Crystal record: Sc2Ni2O7 (Fd-3m)

The starting structure is a guess, made by putting other elements into another crystal's structure, and relaxing or resizing it with learned potentials.

r2SCAN: meta-GGA DFT (VASP), gave the structure
HSE06: hybrid DFT (VASP), at the r2SCAN geometry
PBEsol: plane-wave DFT (GPAW), relaxed for itself
PET-OMAD-S: machine-learned potential, relaxed for itself

Computing times, on virtual CPUs of a shared Intel Xeon server
Method | k-points | One run
r2SCAN (VASP) | 6×6×6 | not given
r2SCAN (GPAW) | 6×6×6 | 37 min on 8 CPUs
PBEsol (GPAW) | 6×6×6 | 7.1 min on 8 CPUs
revTPSS (VASP) | 6×6×6 | not given
MGGAC (VASP) | 6×6×6 | not given
HSE06 (VASP) | 3×3×3 | not given
HSEsol (VASP) | 3×3×3 | not given
PET-OMAD-S | n/a | under 1 s on 1 CPU
PBEsol+DMFT (w2dynamics) | 6×6×6 | not given
One run is the wall time to compute the 22-atom cell from scratch, at fixed geometry with those k-points, plus any analysis of its bands, orbitals and charges, which differs between methods. DMFT's k-points and times are for primitive cells, which can have fewer atoms, and one run covers its bands and all the iterations of its loop.

The properties listed below are for a state with no moment on Ni. A review of the runs doubts the band gap from HSE06 (VASP) and HSEsol (VASP), as the k-points may have missed a band edge, or a crossing of bands.

The crystal is cubic, Fd-3m (No. 227, origin choice 1), with a = 9.473 Å. Its sites are O 8b (0, 0, 1/2), 48f (0, 0, 0.210); Sc 16d (0.125, 0.125, 0.625); Ni 16c (0.125, 0.125, 0.125). Sc has 8 O at 2.05 to 2.29 Å; Ni has 6 O at 1.86 Å.

Property | Method and value
Band gap (eV) | r2SCAN gives 0.89, HSE06 gives 1.84, PBEsol gives 0.63
Formation energy (eV/atom) | r2SCAN gives −2.295, PBEsol gives −2.092
Volume per atom (Å³) | r2SCAN gives 9.66, PBEsol gives 9.54, PET-OMAD-S gives 9.51
Bulk modulus (GPa) | PET-OMAD-S gives 220
Harmonic-mean electron mass (m_e) | r2SCAN gives 0.834, PBEsol gives 0.865
Harmonic-mean hole mass (m_e) | r2SCAN gives 1.41, PBEsol gives 1.55

In r2SCAN the gap is indirect; the valence edge is mainly O p; the conduction edge is mainly Ni d. In GPAW, r2SCAN gives a band gap of 0.99 eV. Dynamical mean-field theory (PBEsol+DMFT in w2dynamics; U = 8.9 eV and J = 0.93 eV on Ni d; a static U of 8 eV on O p) describes the paramagnet at 600 K. Such results depend on U and J, and a gap is typically 0.6 eV off. The paramagnet is an insulator, whose states are 51% Ni d just below the gap and 55% just above. It has a gap of about 1.1 eV and no large unscreened d moment.

At 0 K, PET-OMAD-S finds no imaginary vibration at the zone centre.